Relaxed crystal structures

Zr7N6F2 (P-3m1), relaxed in r2SCAN:
{"group": "P-3m1", "cell": {"a": 3.247, "c": 20.666}, "sites": [["Zr", "1a", 0, 0, 0], ["N", "2d", "1/3", "2/3", 0.0643], ["Zr", "2d", "2/3", "1/3", 0.1277], ["N", "2c", 0, 0, 0.1915], ["Zr", "2d", "1/3", "2/3", 0.2576], ["N", "2d", "2/3", "1/3", 0.3214], ["Zr", "2c", 0, 0, 0.3778], ["F", "2d", "1/3", "2/3", 0.4424]]}

Zr2SiS2 (P4/nmm), relaxed in r2SCAN:
{"group": "P4/nmm", "origin": 1, "cell": {"a": 3.562, "c": 14.062}, "sites": [["Si", "2a", 0, 0, 0], ["Zr", "2c", 0, 0.5, 0.1521], ["S", "2c", 0, 0.5, 0.3871], ["Zr", "2c", 0, 0.5, 0.5774], ["S", "2c", 0, 0.5, 0.7772]]}

Zr5Si4O2S4 (I4mm), relaxed in r2SCAN:
{"group": "I4mm", "cell": {"a": 3.584, "c": 37.496}, "sites": [["Si", "4b", 0, 0.5, 0], ["Si", "4b", 0, 0.5, 0.2155], ["O", "4b", 0, 0.5, 0.3057], ["Zr", "2a", 0, 0, 0.058], ["Zr", "2a", 0, 0, 0.6573], ["Zr", "2a", 0, 0, 0.2749], ["Zr", "2a", 0, 0, 0.8407], ["Zr", "2a", 0, 0, 0.4421], ["S", "2a", 0, 0, 0.5813], ["S", "2a", 0, 0, 0.1343], ["S", "2a", 0, 0, 0.3692], ["S", "2a", 0, 0, 0.9179]]}

Zr3S2 (P63/mmc), relaxed in r2SCAN:
{"group": "P6_3/mmc", "cell": {"a": 3.456, "c": 18.772}, "sites": [["Zr", "2c", "1/3", "2/3", 0.25], ["Zr", "4f", "1/3", "2/3", 0.0639], ["S", "4e", 0, 0, 0.1581]]}

Zr7N6Cl2 (P-3m1), relaxed in r2SCAN:
{"group": "P-3m1", "cell": {"a": 3.276, "c": 22.63}, "sites": [["Zr", "1a", 0, 0, 0], ["N", "2d", "1/3", "2/3", 0.0581], ["Zr", "2d", "2/3", "1/3", 0.1158], ["N", "2c", 0, 0, 0.1742], ["Zr", "2d", "1/3", "2/3", 0.2337], ["N", "2d", "2/3", "1/3", 0.2899], ["Zr", "2c", 0, 0, 0.3443], ["Cl", "2d", "1/3", "2/3", 0.4252]]}

Zr3RuC (P4/mmm), relaxed in PBEsol:
{"group": "P4/mmm", "cell": {"a": 3.295, "c": 7.611}, "sites": [["C", "1a", 0, 0, 0], ["Zr", "1c", 0.5, 0.5, 0], ["Zr", "2g", 0, 0, 0.2948], ["Ru", "1d", 0.5, 0.5, 0.5]]}

Zr2MoN2 (I4/mmm), relaxed in PBEsol:
{"group": "I4/mmm", "cell": {"a": 3.203, "c": 36.83}, "sites": [["Mo", "2a", 0, 0, 0], ["Mo", "4e", 0, 0, 0.4597], ["N", "4e", 0, 0, 0.4026], ["Zr", "4e", 0, 0, 0.0931], ["N", "4e", 0, 0, 0.1567], ["Zr", "4e", 0, 0, 0.3433], ["N", "4e", 0, 0, 0.282], ["Zr", "4e", 0, 0, 0.2201]]}

Zr2MoN2 (I4/mmm), relaxed in PBEsol:
{"group": "I4/mmm", "cell": {"a": 3.207, "c": 12.489}, "sites": [["Mo", "2a", 0, 0, 0], ["N", "4e", 0, 0, 0.1678], ["Zr", "4e", 0, 0, 0.3454]]}

Zr2WN2 (I4/mmm), relaxed in r2SCAN:
{"group": "I4/mmm", "cell": {"a": 3.226, "c": 37.186}, "sites": [["W", "2a", 0, 0, 0], ["W", "4e", 0, 0, 0.4594], ["N", "4e", 0, 0, 0.4021], ["Zr", "4e", 0, 0, 0.0922], ["N", "4e", 0, 0, 0.1569], ["Zr", "4e", 0, 0, 0.3433], ["N", "4e", 0, 0, 0.2826], ["Zr", "4e", 0, 0, 0.2205]]}

Zr2MoN2 (P4/nmm), relaxed in r2SCAN:
{"group": "P4/nmm", "origin": 1, "cell": {"a": 3.221, "c": 24.762}, "sites": [["Mo", "2c", 0, 0.5, 0.0336], ["Mo", "2c", 0, 0.5, 0.9091], ["N", "2c", 0, 0.5, 0.8216], ["Zr", "2c", 0, 0.5, 0.1697], ["N", "2c", 0, 0.5, 0.2665], ["Zr", "2c", 0, 0.5, 0.7333], ["N", "2c", 0, 0.5, 0.641], ["Zr", "2c", 0, 0.5, 0.3617], ["N", "2c", 0, 0.5, 0.4547], ["Zr", "2c", 0, 0.5, 0.5476]]}

Zr2MoN2 (P4/nmm), relaxed in PBEsol:
{"group": "P4/nmm", "origin": 1, "cell": {"a": 3.214, "c": 12.228}, "sites": [["Mo", "2c", 0, 0.5, 0.0562], ["N", "2c", 0, 0.5, 0.2265], ["Zr", "2c", 0, 0.5, 0.7819], ["Zr", "2c", 0, 0.5, 0.4034], ["N", "2c", 0, 0.5, 0.5916]]}

Zr2WN2 (P4/nmm), relaxed in r2SCAN:
{"group": "P4/nmm", "origin": 1, "cell": {"a": 3.243, "c": 12.317}, "sites": [["W", "2c", 0, 0.5, 0.0564], ["N", "2c", 0, 0.5, 0.2276], ["Zr", "2c", 0, 0.5, 0.7844], ["Zr", "2c", 0, 0.5, 0.4025], ["N", "2c", 0, 0.5, 0.5908]]}

Zr2ReCN (P4/nmm), relaxed in r2SCAN:
{"group": "P4/nmm", "origin": 1, "cell": {"a": 3.249, "c": 12.313}, "sites": [["Re", "2c", 0, 0.5, 0.0555], ["C", "2c", 0, 0.5, 0.2229], ["Zr", "2c", 0, 0.5, 0.784], ["Zr", "2c", 0, 0.5, 0.4011], ["N", "2c", 0, 0.5, 0.5917]]}

Zr2ReCN (P4/nmm), relaxed in PBEsol:
{"group": "P4/nmm", "origin": 1, "cell": {"a": 3.227, "c": 12.227}, "sites": [["Re", "2c", 0, 0.5, 0.0558], ["C", "2c", 0, 0.5, 0.2226], ["Zr", "2c", 0, 0.5, 0.782], ["Zr", "2c", 0, 0.5, 0.4025], ["N", "2c", 0, 0.5, 0.592]]}
